Relaxed structures: amorphous Ge25Te61Se14

A learned potential made each cell by melting and quenching, and DFT then relaxed it at 0 K.

A cell of the glass, with its volume free (25 Ge, 14 Se and 61 Te atoms), relaxed in r2SCAN+rVV10:
100
Lattice="14.965 0 0 0 14.965 0 0 0 14.965" pbc="T T T"
Ge 13.119 14.058 0.143
Ge 2.479 6.373 0.504
Te 6.751 7.762 0.462
Te 6.357 2.51 0.679
Te 1.452 12.796 0.668
Ge 3.81 3.093 0.822
Te 3.089 8.883 0.846
Te 10.827 2.755 0.924
Se 0.16 5.817 1.007
Te 13.743 9.613 0.978
Te 8.885 13.83 1.024
Ge 9.204 4.832 1.137
Te 4.366 11.914 1.117
Te 10.723 6.921 1.32
Te 6.875 10.353 1.631
Ge 0.445 2.291 1.777
Se 2.707 1.231 1.851
Se 3.724 5.111 2.084
Ge 11.462 12.596 2.087
Ge 14.895 7.677 2.473
Se 10.352 10.46 2.757
Te 14.178 11.609 2.905
Te 7.493 4.507 3.101
Te 14.122 0.34 3.236
Te 7.368 13.174 3.549
Te 12.338 4.334 3.597
Te 2.154 8.355 3.613
Te 5.49 1.372 3.838
Te 8.198 0.865 4.126
Te 13.007 7.137 4.201
Se 11.152 13.59 4.363
Te 5.419 8.707 4.538
Ge 9.544 11.851 4.492
Te 8.76 6.534 4.705
Te 1.324 3.135 4.955
Te 13.312 10.073 5.129
Te 2.621 13.665 5.058
Ge 0.795 0.589 5.255
Te 5.179 11.277 5.555
Te 4.902 4.939 5.716
Te 10.674 4.815 5.75
Se 9.274 10.187 6.169
Te 4.551 0.317 6.256
Te 0.888 10.209 6.268
Ge 2.679 4.28 6.916
Te 1.523 6.684 6.909
Ge 4.884 7.425 6.911
Te 10.671 1.499 7.005
Se 7.989 13.584 7.206
Te 13.979 3.914 7.497
Te 14.712 14.768 7.522
Te 6.756 2.344 7.689
Te 7.349 6.175 7.664
Ge 8.233 11.331 7.988
Ge 12.97 1.624 8.224
Se 12.627 7.348 8.157
Ge 9.888 14.437 8.392
Te 5.891 10.327 8.485
Te 14.847 10.926 8.746
Te 11.711 12.658 8.727
Te 9.142 7.937 8.976
Te 2.707 2.838 9.173
Ge 12.865 5.268 9.422
Ge 5.229 3.521 9.49
Ge 14.211 8.529 9.476
Te 1.551 7.207 9.631
Ge 6.817 0.741 9.79
Se 5.149 14.006 9.814
Te 5.641 6.022 9.994
Se 10.71 4.473 10.116
Te 9.767 11.182 10.131
Se 8.981 0.128 10.535
Te 7.294 9.051 10.711
Te 13.063 1.142 10.803
Ge 3.587 0.604 10.905
Te 1.372 13.91 11.059
Se 6.092 2.361 11.419
Te 14.609 5.165 11.475
Te 12.947 8.861 11.72
Ge 11.607 3.044 11.811
Te 2.952 11.137 12.033
Se 9.2 6.588 12.585
Se 6.838 12.236 12.739
Te 0.344 8.187 12.93
Te 3.341 5.94 13.025
Te 13.442 12.384 12.997
Te 4.434 8.97 13.059
Te 9.625 1.988 13.417
Te 12.842 4.555 13.529
Ge 4.615 12.548 13.541
Te 10.903 14.322 13.475
Te 4.101 0.178 13.608
Te 2.379 3.359 13.585
Ge 1.51 14.502 13.578
Te 10.153 10.32 13.844
Te 7.647 4.851 13.923
Ge 0.46 10.784 13.996
Te 14.647 1.315 14.164
Ge 9.185 7.987 14.46
Ge 8.111 11.684 14.686

A cell of the glass, with its volume free (25 Ge, 14 Se and 61 Te atoms), relaxed in r2SCAN+rVV10:
100
Lattice="15.1072 0 0 0 15.1072 0 0 0 15.1072" pbc="T T T"
Ge 8.673 1.07 0.171
Ge 6.792 4.231 0.359
Ge 12.189 12.246 0.527
Te 3.016 4.901 0.753
Te 12.076 14.786 1.225
Te 5.689 10.097 1.313
Se 8.637 3.12 1.365
Te 0.749 9.804 1.368
Te 4.224 14.056 1.408
Ge 11.804 4.634 1.797
Te 8.335 7.252 1.935
Te 5.918 5.994 2.078
Te 9.426 14.592 2.087
Te 14.103 6.042 2.259
Se 11.951 10.702 2.325
Te 1.864 1.004 2.816
Te 7.615 11.591 2.804
Te 1.081 3.639 3.145
Ge 14.239 10.935 3.099
Te 11.753 6.966 3.347
Te 6.18 14.678 3.369
Te 14.391 13.49 3.55
Te 5.188 2.267 3.725
Te 11.912 2.754 3.889
Te 2.996 11.538 4.353
Te 2.591 7.436 4.502
Te 5.106 8.572 4.479
Te 7.586 3.238 4.749
Ge 14.271 3.116 4.933
Se 14.333 9.579 5.071
Ge 1.283 13.269 5.197
Te 2.839 0.278 5.351
Ge 1.592 9.66 5.418
Te 8.411 10.662 5.351
Te 8.753 0.174 5.466
Te 10.228 12.85 5.658
Ge 11.931 5.959 5.825
Te 14.697 1.017 6.445
Te 10.342 3.929 6.405
Te 14.376 5.351 6.378
Te 6.68 7.317 6.501
Te 4.352 5.109 6.693
Te 12.063 0.24 7.001
Se 11.397 7.957 6.958
Te 5.846 12.021 6.97
Ge 6.594 3.718 7.157
Se 0.068 12.742 7.19
Te 2.232 3.4 7.608
Se 2.161 9.568 7.768
Te 8.304 0.737 8.166
Te 5.709 1.58 8.337
Ge 4.579 7.476 8.295
Te 8.524 5.035 8.406
Te 3.877 13.459 8.35
Ge 1.829 11.843 8.476
Se 8.828 9.966 8.702
Se 13.51 9.841 8.887
Ge 12.609 7.625 9.022
Ge 6.878 11.151 9.196
Te 13.026 14.302 9.449
Se 12.445 3.784 9.659
Ge 14.064 5.619 9.838
Ge 1.33 4.317 9.914
Se 4.986 9.853 10.076
Te 10.365 13.608 10.17
Te 5.694 5.964 10.328
Te 2.213 0.518 10.536
Te 10.421 7.578 10.492
Te 15.089 2.086 10.571
Te 1.625 8.008 10.652
Se 1.09 11.939 10.747
Ge 14.937 9.931 10.777
Ge 9.781 10.851 10.89
Te 7.498 12.608 11.257
Te 9.164 2.348 11.553
Te 3.38 4.655 11.684
Ge 5.703 8.267 11.745
Ge 11.3 3.796 11.765
Se 13.856 6.221 12.217
Ge 11.48 6.165 12.346
Te 13.68 14.058 12.606
Ge 11.056 13.978 12.716
Te 7.914 9.159 12.877
Te 13.445 9.688 12.894
Te 2.793 14.973 13.256
Te 1.592 7.78 13.391
Ge 10.403 1.137 13.534
Se 7.582 5.283 13.457
Te 6.666 0.616 13.727
Te 12.473 2.682 13.81
Te 1.251 4.062 13.929
Te 4.314 8.107 13.949
Ge 14.062 11.923 14.032
Te 10.061 12.013 14.141
Te 0.831 1.31 14.449
Ge 8.625 7.146 14.44
Se 11.023 7.02 14.519
Te 4.863 2.668 14.743
Te 5.818 12.448 14.941
Te 1.365 12.033 15.003

A cell of the glass, with its volume free (25 Ge, 14 Se and 61 Te atoms), relaxed in r2SCAN+rVV10:
100
Lattice="14.9231 0 0 0 14.9231 0 0 0 14.9231" pbc="T T T"
Ge 3.306 1.292 0.258
Te 3.879 13.607 0.319
Te 14.586 13.124 0.386
Te 9.312 2.263 0.698
Ge 0.569 10.692 0.758
Te 11.807 10.153 0.88
Ge 5.495 4.324 1.014
Te 3.092 10.338 1.453
Te 7.763 10.282 1.525
Te 8.535 7.649 1.678
Te 10.827 13.064 1.713
Te 1.787 2.815 1.821
Te 2.195 7.702 1.813
Te 12.761 3.935 2.059
Te 7.839 4.254 2.188
Te 13.384 1.22 2.254
Ge 9.438 0.301 2.479
Te 11.185 7.597 2.484
Te 7.155 13.778 2.578
Te 13.995 9.891 2.704
Te 3.895 4.037 3.086
Te 5.416 0.908 3.306
Te 14.704 5.04 3.623
Te 1.463 14.056 3.733
Te 6.006 7.068 3.915
Te 12.461 12.672 4.04
Ge 0.334 1.712 4.178
Te 10.454 5.227 4.181
Te 5.533 9.72 4.643
Te 9.977 1.52 4.724
Ge 3.698 14.729 4.958
Te 9.407 10.153 5.271
Se 6.509 4.017 5.446
Se 1.513 10.233 5.365
Te 8.667 12.932 5.393
Ge 11.592 14.608 5.655
Te 13.055 8.211 5.755
Te 3.059 6.205 5.913
Ge 14.805 13.229 5.894
Te 9.217 6.882 6.058
Te 4.894 12.663 6.076
Te 3.025 1.857 6.431
Te 12.691 4.377 6.418
Ge 5.833 6.175 6.489
Te 13.817 0.751 6.555
Te 7.103 9.679 6.884
Ge 11.671 10.769 6.868
Se 6.983 0.684 6.999
Ge 5.501 2.556 6.969
Ge 0.193 9.1 6.992
Ge 2.776 11.47 6.989
Te 0.433 4.383 7.663
Te 10.337 13.384 7.656
Ge 11.415 6.882 7.768
Se 1.452 13.249 7.806
Te 2.093 7.483 8.224
Te 11.111 3.099 8.337
Se 14.493 10.611 8.746
Te 3.669 9.762 8.818
Te 10.587 9.36 9.023
Te 9.421 5.159 9.226
Ge 6.877 0.17 9.332
Te 5.766 3.671 9.281
Te 7.152 12.486 9.5
Te 12.761 14.577 9.964
Ge 13.02 9.249 10.052
Te 0.373 0.702 10.181
Se 8.883 1.112 10.225
Te 14.912 3.432 10.205
Te 13.686 6.739 10.196
Te 6.674 7.255 10.307
Te 4.744 1.299 10.389
Te 3.679 13.153 10.452
Te 3.48 4.685 11.475
Se 10.307 12.53 11.472
Te 1.468 12.202 11.796
Ge 5.878 12.51 11.767
Ge 9.783 5.197 11.861
Ge 9.184 14.562 12.078
Ge 5.866 5.66 12.164
Te 7.824 9.311 12.185
Te 13.11 10.297 12.43
Ge 12.451 13.522 12.425
Se 11.81 4.131 12.576
Ge 12.532 6.413 12.573
Se 2.174 8.602 12.641
Se 10.327 7.388 12.724
Se 5.52 10.348 12.66
Te 7.728 3.938 12.868
Se 1.783 1.167 13.298
Te 6.955 14.226 13.408
Te 10.992 0.783 13.511
Se 2.274 4.777 13.752
Ge 0.096 9.063 13.797
Ge 1.691 13.775 13.832
Te 9.231 11.088 14.198
Ge 2.804 7.011 14.29
Se 5.331 2.402 14.528
Te 5.445 6.884 14.493
Te 14.013 6.806 14.663

A cell of the glass, with its volume free (25 Ge, 14 Se and 61 Te atoms), relaxed in r2SCAN+rVV10:
100
Lattice="15.0354 0 0 0 15.0354 0 0 0 15.0354" pbc="T T T"
Te 5.058 8.242 0.111
Te 12.929 13.452 0.483
Ge 2 5.33 0.649
Te 0.151 3.503 0.772
Se 1.112 7.522 0.944
Te 10.446 9.992 0.907
Ge 10.482 12.586 0.918
Te 11.189 3.905 1.083
Te 7.402 2.08 1.168
Ge 7.141 13.916 1.33
Ge 3.735 13.603 1.901
Te 6.5 11.187 1.995
Te 0.407 11.518 2.043
Te 3.506 11.053 2.156
Te 9.986 1.839 2.445
Se 1.855 14.907 2.507
Te 7.264 6.548 2.746
Te 3.549 5.393 2.752
Te 9.315 13.583 3.049
Te 11.446 6.003 3.116
Te 3.326 2.691 3.152
Ge 5.822 1.815 3.255
Te 13.022 1.376 3.447
Te 13.617 9.683 3.45
Se 5.534 14.374 3.401
Ge 0.683 13.333 3.895
Te 9.071 5.039 4.282
Te 9.65 10.099 4.3
Te 1.649 7.827 4.527
Ge 13.918 14.558 5.082
Ge 6.51 7.155 5.171
Te 11.552 8.29 5.184
Te 12.136 12.682 5.291
Ge 9.224 1.111 5.408
Te 14.313 5.141 5.38
Ge 0.433 10.005 5.36
Te 5.513 9.59 5.548
Te 6.872 2.495 5.556
Ge 13.146 2.834 5.679
Te 2.003 12.23 5.846
Se 4.792 5.598 5.899
Te 7.322 12.728 6.05
Te 3.753 14.987 6.242
Ge 8.174 10.136 6.533
Te 10.663 3.132 6.617
Ge 2.782 6.734 6.584
Ge 8.56 7.355 6.661
Te 14.506 1.146 7.148
Te 1.438 4.578 7.275
Se 14.325 9.46 7.404
Ge 12.99 11.435 7.453
Te 9.198 14.322 7.49
Te 5.167 12.827 7.875
Ge 5.46 8.837 8.122
Se 10.727 10.961 8.271
Te 11.206 6.732 8.572
Se 7.057 7.09 8.56
Te 2.962 8.384 8.611
Te 3.13 0.565 8.894
Te 7.403 3.37 8.905
Se 14 13.1 8.88
Te 11.155 1.106 9.21
Te 1.395 12.479 9.201
Te 6.401 10.775 9.519
Ge 4.974 2.448 9.609
Te 14.594 3.256 9.654
Ge 11.118 9.109 9.706
Te 3.72 4.707 9.759
Te 14.168 6.842 10.171
Ge 8.793 1.679 10.317
Te 7.207 14.676 10.723
Te 13.453 9.488 10.776
Te 10.523 5.231 10.85
Te 11.214 13.968 10.999
Ge 1.726 3.956 11.445
Te 9.205 9.341 11.474
Te 14.483 1.258 11.605
Se 6.399 6.514 11.668
Te 5.69 1.584 12.008
Ge 8.741 6.811 11.97
Te 1.242 7.447 11.974
Te 1.143 12.317 12.007
Te 2.227 1.346 12.056
Te 2.891 10.33 12.621
Te 9.456 2.568 12.749
Ge 10.529 0.231 13.117
Te 5.242 11.973 13.107
Te 11.734 9.795 13.434
Te 13.969 4.257 13.465
Se 3.221 5.218 13.559
Te 8.961 13.297 13.931
Ge 6.444 6.34 14.047
Se 12.796 6.48 14.095
Ge 14.754 7.81 14.099
Se 8.832 6.427 14.323
Se 14.173 10.074 14.401
Te 4.396 14.245 14.49
Te 5.29 4.046 14.595
Ge 6.92 10.122 14.573
Se 12.16 0.738 14.761

A cell of the glass, with its volume free (25 Ge, 14 Se and 61 Te atoms), relaxed in r2SCAN+rVV10:
100
Lattice="14.9631 0 0 0 14.9631 0 0 0 14.9631" pbc="T T T"
Te 1.228 13.246 0.261
Se 8.632 0.474 0.443
Se 12.274 14.244 0.566
Ge 12.527 5.904 0.717
Te 4.898 14.558 0.707
Te 9.35 11.46 0.809
Te 11.473 3.42 1.046
Te 5.667 8.678 1.251
Te 2.17 1.647 1.507
Te 4.634 6.171 1.657
Te 9.568 6.603 1.672
Te 5.073 12.044 1.724
Te 0.812 8.139 2.011
Ge 0.541 3.58 2.057
Te 2.294 11.566 2.124
Ge 11.186 12.766 2.108
Ge 7.813 8.317 2.77
Te 7.702 2.913 2.957
Te 13.217 2.732 3.064
Ge 2.692 6.812 3.33
Te 11.784 8.869 3.34
Te 13.402 11.477 3.273
Te 13.774 6.81 3.417
Te 14.264 14.302 3.428
Ge 8.896 5.126 3.738
Te 10.094 14.373 3.815
Te 5.301 3.534 4.07
Te 1.612 4.609 4.173
Te 8.936 10.272 4.165
Te 5.982 14.459 4.528
Te 7.108 6.808 4.821
Te 2.775 0.327 5.24
Te 5.575 10.53 5.183
Te 10.974 4.928 5.3
Te 2.787 10.268 5.545
Te 12.445 14.384 5.494
Ge 5.007 1.565 5.789
Te 3.221 7.582 5.794
Ge 9.213 8.267 6.029
Te 0.461 1.749 6.088
Ge 12.336 8.246 6.094
Ge 13.651 11.239 6.109
Se 14.749 9.187 6.21
Se 9.569 1.652 6.439
Ge 5.837 12.767 6.513
Te 11.289 10.627 6.964
Se 14.633 13.079 7.052
Se 3.613 4.261 7.191
Ge 9.569 3.93 7.269
Se 7.369 4.735 7.321
Te 14.696 5.539 7.477
Ge 1.434 3.538 7.698
Te 7.473 9.367 7.768
Te 8.142 12.859 7.767
Ge 7.994 0.579 7.909
Se 3.937 13.056 7.946
Se 5.772 1.478 8.034
Te 12.712 1.423 8.571
Se 5.268 6.847 8.986
Te 11.227 7.31 9.025
Te 1.211 7.114 9.16
Te 10.774 4.621 9.52
Ge 3.68 5.03 9.652
Ge 7.33 5.481 9.719
Se 3.503 9.662 9.779
Ge 4.518 11.76 9.89
Se 8.759 1.574 9.953
Te 9.109 8.765 10.024
Te 14.359 10.303 10.008
Te 14.877 0.696 10.098
Te 10.915 12.911 10.063
Ge 10.874 0.476 10.209
Te 1.468 3.061 10.278
Se 5.715 3.555 10.566
Te 6.97 11.724 10.816
Ge 5.185 8.291 11.078
Te 14.529 6.356 11.439
Te 3.235 13.518 11.572
Te 14.066 12.481 11.655
Se 6.895 0.058 12.013
Ge 14.641 8.857 12.164
Te 3.486 6.432 12.481
Te 11.429 1.377 12.584
Ge 5.392 4.664 12.659
Ge 1.388 12.024 12.925
Te 9.096 3.721 13.025
Te 11.782 5.919 12.993
Te 9.984 12.137 12.975
Te 10.817 8.502 13.305
Ge 5.379 13.649 13.269
Te 1.95 9.527 13.35
Te 5.939 11.108 13.385
Te 7.449 5.972 13.464
Ge 7.475 1.717 13.692
Te 2.037 1.91 13.682
Te 14.367 2.775 13.69
Ge 10.395 14.468 14.088
Te 13.221 9.382 14.285
Te 5.247 2.793 14.545
Te 0.213 5.166 14.927

A cell of the glass, with its volume free (25 Ge, 14 Se and 61 Te atoms), relaxed in r2SCAN+rVV10:
100
Lattice="14.9917 0 0 0 14.9917 0 0 0 14.9917" pbc="T T T"
Ge 13.712 4.108 0.224
Te 11.026 4.804 0.17
Ge 12.598 14.44 0.165
Te 1.805 0.433 0.312
Ge 1.453 6.193 0.302
Te 7.008 7.892 0.408
Ge 10.214 2.329 0.484
Te 7.86 14.568 0.643
Te 4.519 0.158 0.697
Se 14.105 13.052 1.396
Te 2.369 11.032 1.513
Te 7.947 2.293 1.719
Se 1.125 2.463 1.722
Se 11.756 0.968 1.76
Ge 12.294 11.313 1.85
Ge 12.196 6.992 1.866
Te 14.094 9.136 1.905
Te 8.351 11.578 1.925
Te 5.376 11.258 2.028
Te 4.85 5.192 2.633
Te 8.7 5.05 2.707
Te 5.158 7.949 2.658
Te 13.783 5.01 2.879
Te 1.431 5.917 2.896
Te 9.408 9.073 2.885
Ge 4.052 14.346 3.164
Te 2.05 12.739 3.647
Te 9.866 12.85 4.066
Ge 0.586 2.209 4.164
Te 13.767 10.668 4.216
Te 10.747 6.725 4.302
Te 3.329 1.665 4.355
Se 14.54 14.974 4.399
Te 6.741 4.583 4.646
Te 7.665 9.223 5.032
Te 5.878 13.81 5.041
Te 11.652 2.832 5.077
Ge 12.253 8.751 5.334
Te 2.985 9.272 5.441
Ge 9.312 11.013 5.905
Ge 12.971 0.822 5.951
Te 8.014 1.255 6.055
Te 14.295 7.2 6.097
Te 3.311 4.813 6.22
Ge 4.185 0.283 6.421
Te 11.653 13.625 6.573
Te 9.199 3.694 6.843
Se 11.183 10.021 7.094
Se 2.277 13.991 7.079
Ge 1.089 8.774 7.171
Te 4.641 10.407 7.316
Te 1.319 3.206 7.484
Te 12.888 4.746 7.545
Ge 9.372 14.524 7.579
Te 8.17 12.206 7.914
Se 5.225 1.728 8.03
Te 0.033 10.986 7.964
Te 6.118 7.261 8.146
Te 14.2 0.928 8.323
Ge 3.769 6.152 8.347
Ge 3.36 12.412 8.528
Te 7.442 4.945 8.85
Se 1.824 7.389 9.028
Ge 3.171 2.3 9.105
Te 12.169 2.542 9.285
Se 5.33 13.333 9.508
Te 9.901 7.436 9.634
Ge 13.366 5.72 9.973
Te 9.9 0.214 10.057
Te 1.662 11.494 10.317
Te 4.058 4.485 10.482
Se 11.752 11.333 10.462
Se 2.292 0.76 10.709
Te 13.98 8.129 10.699
Te 10.98 5.274 11.038
Ge 11.58 9.027 11.062
Ge 4.231 14.448 11.344
Te 14.753 3.984 11.367
Te 6.553 9.408 11.431
Te 8.313 13.299 11.396
Te 14.497 14.014 11.893
Ge 1.936 5.313 11.985
Ge 8.47 7.82 11.959
Te 2.443 7.929 11.983
Te 5.583 1.397 12.454
Ge 12.885 11.99 12.481
Te 3.584 12.346 12.733
Te 8.003 5.371 12.812
Te 9.851 1.898 12.937
Ge 7.839 0.213 13.113
Te 14.68 10.317 13.334
Te 10.461 8.756 13.425
Se 13.576 0.823 13.48
Te 5.533 6.154 13.774
Se 2.426 4.318 14.104
Te 10.969 12.701 14.127
Te 6.032 10.372 14.235
Ge 1.007 12.533 14.403
Se 14.243 6.515 14.493
Te 3.044 8.17 14.697
